Relaxed surfaces of Ba2FeSbO6 (Fm-3m)

Miller indices refer to the conventional cell with roughly a = 8.1 Å. A slab's termination, or an adsorbate's site, needn't be the most stable one. Unless it was free, the lattice is the bulk crystal's, which may come from another functional.

A (311) slab (20 Ba, 10 Fe, 60 O and 10 Sb atoms), relaxed in r2SCAN+U:
100
Lattice="9.9305 0 0 -3.3001 10.9839 0 0 0 29.2407" pbc="T T F"
O 6.964 0.539 7.997
O 4.444 8.869 8.009
Sb 5.149 10.522 8.629
Ba 1.939 9.585 8.827
O 2.485 6.683 9.091
O 9.303 1.315 9.166
O 4.232 1.354 9.235
Ba 3.393 4.012 9.166
O 6.848 9.539 9.154
Fe 0.187 2.797 9.999
Fe -1.585 8.753 9.99
O 0.713 4.632 10.114
O -0.169 7.469 10.109
Ba 6.626 2.032 10.183
Ba 4.888 7.438 10.188
O 5.716 4.734 10.312
O -0.614 10.248 10.439
O 4.323 10.277 10.422
O 1.804 2.056 10.473
Sb 1.556 6.491 10.744
Sb 3.44 1.019 10.948
O 2.416 8.247 11.409
O 3.18 5.456 11.473
Ba 8.215 5.48 11.521
O 5.073 0.057 11.575
O 4.16 2.745 11.636
O 9.074 2.771 11.589
O 7.425 8.204 11.577
Ba 0.032 0.003 11.675
Fe 4.998 4.503 12.049
Fe 3.348 9.998 12.144
O 0.738 6.248 12.547
O 2.566 0.729 12.779
O 7.52 0.766 12.815
O 6.682 3.495 12.785
Ba 1.709 3.561 12.822
O 5.795 6.278 12.781
Ba 0.092 8.97 12.81
O 4.983 8.956 12.795
Sb 8.269 2.491 13.422
Sb 6.59 7.982 13.415
Ba 3.282 6.973 13.909
O 0.023 1.52 14.009
Ba 5.023 1.528 14.014
O -0.831 4.241 13.975
O 4.098 4.255 14.033
O -1.684 6.998 13.971
O -2.483 9.716 14.01
O 2.486 9.722 14.019
Fe 1.743 0.529 14.584
Fe -0.093 5.967 14.659
O 7.483 2.24 15.208
O 1.628 4.975 15.232
Ba 6.558 4.968 15.228
O 0.833 7.763 15.231
O 5.795 7.757 15.223
O 2.481 2.255 15.267
O 0.035 10.481 15.27
Ba 4.999 10.506 15.333
Sb 3.312 4.004 15.819
Sb 1.691 9.498 15.827
Ba -0.059 2.934 16.42
O 4.061 5.729 16.426
Ba -1.742 8.509 16.432
O 3.297 8.524 16.447
O 5.786 0.218 16.461
O 4.899 3.001 16.456
O -0.915 5.767 16.463
O 0.912 0.248 16.693
Fe 4.933 7.481 17.098
Fe 6.583 1.992 17.193
O 7.421 3.75 17.605
Ba 1.619 6.493 17.567
Ba 3.366 1.015 17.721
O 2.507 3.725 17.653
O 6.508 6.438 17.667
O 0.856 9.275 17.664
O 8.4 1.039 17.768
O 5.865 9.232 17.833
Sb 8.141 5.476 18.294
Sb 0.094 0.004 18.498
O -0.153 4.439 18.768
O -1.036 7.231 18.803
O 3.958 7.203 18.819
O 5.865 1.762 18.93
O 0.937 1.863 19.127
Ba 4.955 4.463 19.059
O -1.48 10.011 19.132
Ba 3.393 10.041 19.054
Fe 1.463 3.699 19.243
Fe -0.065 8.727 19.252
O 7.348 5.141 20.007
Ba 8.188 2.484 20.076
O 2.277 5.18 20.075
O 1.433 7.94 20.088
O 5.796 10.797 20.151
Ba 6.341 7.895 20.415
Sb 3.132 6.957 20.613
O 4.617 5.956 21.245
O 3.836 8.611 21.233

A (100) slab (8 Ba, 4 Fe, 24 O and 4 Sb atoms), relaxed in r2SCAN+U with the first 20 atoms held:
40
Lattice="5.7378 0 0 0 5.7378 0 0 0 30.0075" pbc="T T F"
Fe 0 0 11.953
O 1.452 1.452 11.953
O 4.286 1.452 11.953
Sb 2.869 2.869 11.953
O 1.452 4.286 11.953
O 4.286 4.286 11.953
O 0 0 14.002
Ba 2.869 0 13.979
Ba 0 2.869 13.979
O 2.869 2.869 13.955
Sb 0 0 16.005
O 1.417 1.417 16.005
O 4.321 1.417 16.005
Fe 2.869 2.869 16.005
O 1.417 4.321 16.005
O 4.321 4.321 16.005
O 0 0 18.008
Ba 2.869 0 18.031
Ba 0 2.869 18.031
O 2.869 2.869 18.055
O 1.409 1.409 7.914
O 4.328 1.409 7.914
O 1.409 4.328 7.914
O 4.328 4.328 7.914
Sb 0 0 7.975
Fe 2.869 2.869 7.988
O 0 0 9.935
Ba 2.869 0 9.869
Ba 0 2.869 9.869
O 2.869 2.869 9.928
O 1.457 1.457 20.087
O 4.281 1.457 20.087
Sb 2.869 2.869 20.069
O 1.457 4.281 20.087
O 4.281 4.281 20.087
Fe 0 0 20.152
Ba 2.869 0 21.987
Ba 0 2.869 21.987
O 0 0 22.073
O 2.869 2.869 22.064

A (211) slab (16 Ba, 8 Fe, 48 O and 8 Sb atoms), relaxed in r2SCAN+U:
80
Lattice="5.7378 0 0 0 14.0492 0 0 0 29.0607" pbc="T T F"
O 0.069 3.341 7.391
O 0.073 10.336 7.63
Ba 0.073 12.625 8.505
Ba 0.071 5.813 8.614
Sb 0.07 2.241 8.867
O 2.94 5.695 8.888
O 2.939 12.667 8.86
Fe 0.071 9.239 8.984
O 1.524 1.164 9.379
O 4.355 1.164 9.382
O 1.509 8.114 9.554
O 4.371 8.114 9.554
Fe 2.941 13.849 10.226
O 0.071 3.551 10.28
Sb 2.94 6.964 10.336
Ba 2.94 10.514 10.312
Ba 2.94 3.516 10.447
O 0.071 10.579 10.414
O 1.494 5.848 11.247
O 4.386 5.848 11.247
O 1.464 12.867 11.25
O 4.416 12.866 11.25
O 2.94 1.197 12.044
O 2.94 8.148 11.986
Ba 0.071 1.103 12.094
Fe 0.071 4.737 12.099
Ba 0.071 8.155 12.089
Sb 0.071 11.708 12.059
O 1.496 10.527 12.833
O 4.385 10.527 12.833
O 1.517 3.486 12.851
O 4.363 3.486 12.851
Sb 2.94 2.319 13.665
Ba 2.94 5.859 13.702
Fe 2.94 9.361 13.652
O 0.071 12.838 13.713
Ba 2.94 12.875 13.676
O 0.071 5.852 13.769
O 1.518 1.177 14.518
O 4.362 1.177 14.518
O 1.493 8.168 14.541
O 4.387 8.169 14.541
O 2.94 3.493 15.29
O 2.94 10.557 15.346
Ba 0.071 3.486 15.357
Sb 0.071 7.027 15.394
Ba 0.071 10.52 15.383
Fe 0.071 14.034 15.407
O 1.494 5.859 16.208
O 4.386 5.859 16.208
O 1.516 12.868 16.225
O 4.365 12.868 16.226
Ba 2.94 1.19 16.97
Fe 2.94 4.608 16.96
O 0.071 8.148 17.015
Ba 2.94 8.243 16.965
Sb 2.94 11.687 17
O 0.071 1.197 17.073
O 1.517 3.497 17.812
O 4.363 3.497 17.812
O 1.548 10.528 17.809
O 4.333 10.529 17.809
Ba 0.071 5.829 18.612
O 2.94 12.816 18.645
Sb 0.071 2.381 18.723
Ba 0.071 12.881 18.747
O 2.939 5.795 18.778
Fe 0.071 9.545 18.832
O 1.502 1.231 19.505
O 4.377 1.232 19.504
O 1.485 8.181 19.679
O 4.392 8.183 19.678
Fe 2.94 0.107 20.075
O 0.071 3.651 20.171
Sb 2.939 7.104 20.192
O 0.072 10.728 20.198
Ba 2.94 3.532 20.445
Ba 2.938 10.769 20.553
O 2.941 13.058 21.429
O 2.941 6.004 21.667

A (210) slab (12 Ba, 6 Fe, 36 O and 6 Sb atoms), relaxed in r2SCAN+U:
60
Lattice="8.1144 0 0 4.0572 9.0639 0 0 0 26.6841" pbc="T T F"
O 8.152 1.982 7.823
Ba 10.127 6.509 8.057
O 2.228 3.715 8.557
O 5.993 3.524 8.803
Sb 8.044 3.532 8.842
O 3.93 8.104 8.894
O 8.298 8.232 8.894
Fe 4.069 3.759 9.096
Ba 1.991 0.706 9.33
O 8.178 5.354 9.378
Ba 6.121 0.862 9.678
O 4.025 5.451 9.825
Fe 8.069 7.395 10.539
O 3.967 2.569 10.559
O 8.18 2.77 10.616
Sb 4.086 7.276 10.637
O 10.169 7.167 10.685
O 6.075 7.302 10.675
O 8.104 0.02 11.506
O 4.067 0.012 11.6
Ba 10.103 4.545 11.567
Ba 6.124 4.588 11.562
Sb 4.045 1.803 12.429
Fe 8.136 1.762 12.448
O 6.054 1.851 12.354
O 8.083 6.244 12.435
O 4.105 6.386 12.439
O 2.046 1.813 12.461
O 4.063 3.633 13.239
Ba 10.119 8.137 13.334
O 8.108 3.606 13.446
Ba 6.11 8.167 13.351
O 8.067 0.854 14.247
O 4.088 0.995 14.249
O 10.126 5.427 14.225
Fe 4.036 5.477 14.238
O 6.117 5.389 14.332
Sb 8.126 5.437 14.256
Ba 2.069 2.694 15.117
Ba 6.048 2.652 15.123
O 8.105 7.228 15.084
O 4.067 7.219 15.18
O 2.003 0.071 16
O 10.154 9.001 16.009
Sb 12.143 9.028 16.049
O 3.992 4.47 16.069
O 8.204 4.67 16.126
Fe 8.16 8.909 16.148
O 8.147 1.788 16.861
Ba 6.051 6.377 17.007
O 3.992 1.885 17.305
Ba 10.181 6.533 17.353
Fe 8.102 3.481 17.589
Sb 4.127 3.706 17.842
O 7.932 8.07 17.791
O 4.185 8.198 17.79
O 6.178 3.715 17.882
O 1.831 3.524 18.126
Ba 2.045 0.73 18.628
O 4.018 5.255 18.864

A (110) slab (8 Ba, 4 Fe, 24 O and 4 Sb atoms), relaxed in r2SCAN+U:
40
Lattice="5.7378 0 0 0 8.1052 0 0 0 27.3101" pbc="T T F"
O 1.604 4.053 8.122
O 4.267 0 8.212
Ba 2.949 1.985 9.163
Ba 2.949 6.12 9.163
Fe 5.565 0 9.437
O 0.072 2.073 9.389
Sb 0.252 4.053 9.446
O 0.072 6.032 9.389
O 4.277 4.053 10.466
O 1.613 0 10.619
O 4.421 0 11.002
O 1.42 4.053 10.992
Sb 2.861 0 12.195
Ba 0.02 2.025 12.233
O 2.903 2.005 12.205
Fe 2.909 4.053 12.245
Ba 0.02 6.08 12.233
O 2.903 6.1 12.205
O 1.364 0 13.512
O 4.42 4.053 13.55
O 4.188 0 13.757
O 1.507 4.053 13.799
Fe 5.697 0 15.065
Ba 2.849 2.027 15.076
O 5.703 2.048 15.104
Sb 0.007 4.053 15.114
Ba 2.849 6.078 15.076
O 5.703 6.057 15.104
O 1.446 0 16.318
O 4.185 4.053 16.306
O 1.254 4.053 16.691
O 4.328 0 16.842
Sb 2.615 0 17.862
O 2.798 1.979 17.919
Fe 3.04 4.053 17.871
O 2.798 6.126 17.919
Ba 5.655 2.067 18.146
Ba 5.655 6.038 18.146
O 4.337 4.053 19.097
O 1.264 0 19.187
